Relaxed structures from a DFT study of Sb on As's site at the antiphase boundary on (110) in GaAs (F-43m); after sliding sideways from the ideal structure

They can include metastable forms, forms that only their symmetry keeps from distorting, and reference structures, such as a clean host or a free molecule. Many lattices were held, and may come from another functional. Learned potentials proposed many of the starting structures, and made any amorphous part.

A periodic cell with the fault and a point defect at one site (107 As, 108 Ga and 1 Sb atoms), relaxed in r2SCAN:
216
Lattice="0 11.3437 0 -12.0318 0 0 0 0 36.1827" pbc="T T T"
As -8.022 4.411 0.948
As -4.011 4.41 0.948
As 0 4.411 0.948
As -8.021 10.082 0.948
As -4.01 10.083 0.948
As 0 10.083 0.947
Ga -10.027 2.994 0.958
Ga -6.016 2.994 0.961
Ga -2.005 2.994 0.96
Ga -10.027 8.666 0.96
Ga -6.015 8.666 0.961
Ga -2.005 8.666 0.96
Ga -8.021 0.158 2.944
Ga -4.01 0.158 2.944
Ga 0 0.158 2.944
Ga -8.021 5.829 2.945
Ga -4.01 5.828 2.944
Ga 0 5.829 2.945
As -10.027 1.574 2.969
As -6.016 1.575 2.972
As -2.005 1.575 2.972
As -10.027 7.246 2.972
As -6.015 7.245 2.972
As -2.006 7.246 2.971
As -8.021 4.427 4.946
As -4.011 4.425 4.946
As 0 4.427 4.946
As -8.02 10.097 4.944
As -4.011 10.099 4.945
As -0.001 10.097 4.944
Ga -10.027 3.016 4.965
Ga -6.016 3.015 4.971
Ga -2.005 3.016 4.971
Ga -10.027 8.688 4.97
Ga -6.015 8.687 4.969
Ga -2.006 8.688 4.969
As -10.027 1.493 6.925
As -6.017 1.494 6.936
As -2.005 1.494 6.936
As -10.027 7.169 6.937
As -6.015 7.167 6.935
As -2.006 7.168 6.935
Ga -8.022 0.038 7.039
Ga -4.011 0.039 7.042
Ga 0 0.038 7.04
Ga -8.022 5.714 7.041
Ga -4.01 5.711 7.042
Ga 0 5.714 7.042
Ga -8.022 4.214 8.931
Ga -4.011 4.207 8.93
Ga 0 4.213 8.931
Ga -8.02 9.882 8.932
Ga -4.01 9.883 8.934
Ga -0.001 9.882 8.932
As -10.026 2.756 9.023
As -6.018 2.757 9.037
As -2.004 2.756 9.037
As -10.026 8.427 9.041
As -6.015 8.426 9.037
As -2.006 8.426 9.038
Ga -10.026 1.236 10.98
Ga -6.018 1.239 11.004
Ga -2.001 1.24 11.005
As -8.02 5.494 11.031
As -4.011 5.486 11.028
As -0.001 5.494 11.031
Ga -10.027 6.904 11.007
Ga -6.011 6.9 10.999
Ga -2.01 6.9 11
As -8.02 11.168 11.028
As -4.01 11.18 11.025
As 0 11.167 11.028
As -10.026 2.675 12.971
As -6.014 2.676 13.01
As -2.005 2.676 13.01
Ga -8.017 4.093 13.037
Ga -4.01 4.096 13.04
Ga -0.002 4.094 13.037
As -10.027 8.345 13.005
As -5.999 8.35 12.99
As -2.022 8.349 12.99
Ga -8.009 9.748 13.02
Ga -0.012 9.748 13.02
Ga -4.01 9.783 13.026
Ga -10.026 1.182 14.918
Ga -6.017 1.26 15.023
Ga -2.002 1.26 15.024
As -8.002 5.543 15.018
As -4.01 5.515 15.039
As -0.019 5.542 15.019
Ga -10.027 6.936 15.027
Ga -6.001 6.951 15.012
Ga -2.02 6.952 15.013
As -8.003 11.154 15.018
As -4.009 11.187 15.037
As -0.017 11.154 15.018
Sb -10.026 2.674 17.043
As -5.996 2.675 17.042
As -2.025 2.675 17.042
Ga -4.01 4.094 17.043
Ga -7.92 4.177 17.041
Ga -0.1 4.176 17.042
As -10.026 8.348 17.043
As -6.011 8.352 17.041
As -2.009 8.352 17.042
Ga -8.02 9.765 17.043
Ga -4.01 9.775 17.043
Ga 0 9.765 17.043
As -4.011 5.516 19.044
As -4.011 11.189 19.047
Ga -6.018 1.261 19.062
Ga -2.003 1.261 19.062
As -8.003 5.542 19.064
As -0.019 5.542 19.064
Ga -10.027 6.936 19.059
Ga -6.003 6.952 19.072
Ga -2.019 6.952 19.072
As -8.004 11.156 19.066
As -0.018 11.155 19.067
Ga -10.027 1.183 19.167
Ga -8.018 4.095 21.047
Ga -4.011 4.099 21.044
Ga -0.004 4.095 21.047
As -10.027 2.677 21.112
As -6.015 2.678 21.075
As -2.007 2.678 21.075
As -10.027 8.347 21.079
As -2.022 8.35 21.094
As -6 8.351 21.093
Ga -8.009 9.749 21.063
Ga -0.013 9.748 21.064
Ga -4.011 9.784 21.057
Ga -10.028 1.237 23.104
Ga -6.019 1.24 23.08
Ga -2.003 1.241 23.079
As -8.021 5.496 23.053
As -4.012 5.488 23.056
As -0.002 5.496 23.053
Ga -10.027 6.905 23.077
Ga -6.012 6.902 23.084
Ga -2.011 6.901 23.085
As -8.022 11.169 23.056
As -4.011 11.18 23.059
As -0.001 11.169 23.057
As -6.018 2.757 25.048
As -2.005 2.758 25.048
As -10.027 8.428 25.043
As -6.016 8.427 25.046
As -2.007 8.427 25.047
As -10.027 2.757 25.061
Ga -8.021 4.214 25.152
Ga -4.012 4.209 25.154
Ga -0.001 4.214 25.152
Ga -8.021 9.883 25.152
Ga -4.012 9.884 25.151
Ga -0.001 9.883 25.152
Ga -8.022 0.039 27.044
Ga -4.011 0.041 27.042
Ga 0 0.039 27.043
Ga -8.022 5.715 27.042
Ga -4.011 5.712 27.042
Ga -0.001 5.715 27.041
As -6.017 1.495 27.148
As -2.005 1.495 27.148
As -10.027 7.169 27.147
As -6.016 7.168 27.149
As -2.007 7.168 27.149
As -10.027 1.494 27.158
Ga -10.027 3.017 29.119
Ga -6.017 3.016 29.114
Ga -2.006 3.017 29.114
As -8.022 4.427 29.138
As -4.011 4.426 29.138
As -0.001 4.427 29.137
Ga -10.027 8.688 29.114
Ga -6.016 8.688 29.115
Ga -2.007 8.688 29.115
As -8.021 10.097 29.139
As -4.011 10.099 29.138
As -0.001 10.098 29.139
Ga -8.022 0.158 31.14
Ga -4.011 0.159 31.139
Ga -0.001 0.158 31.139
As -10.027 1.574 31.115
As -6.017 1.575 31.112
As -2.006 1.575 31.112
Ga -8.022 5.83 31.139
Ga -4.011 5.829 31.139
Ga -0.001 5.83 31.138
As -10.027 7.246 31.112
As -6.016 7.246 31.113
As -2.006 7.246 31.112
Ga -10.027 2.995 33.125
Ga -6.016 2.993 33.125
Ga -2.005 2.995 33.124
As -8.021 4.411 33.136
As -4.011 4.41 33.136
As 0 4.411 33.135
Ga -10.027 8.666 33.123
Ga -6.016 8.665 33.125
Ga -2.006 8.666 33.124
As -8.021 10.082 33.136
As -4.011 10.083 33.135
As -0.001 10.083 33.135
Ga -8.021 0.157 35.133
Ga -4.01 0.158 35.133
Ga 0 0.158 35.132
As -10.027 1.575 35.133
As -6.016 1.575 35.134
As -2.005 1.576 35.133
Ga -8.021 5.83 35.133
Ga -4.01 5.829 35.133
Ga 0 5.831 35.133
As -10.027 7.248 35.133
As -6.016 7.247 35.134
As -2.006 7.248 35.133
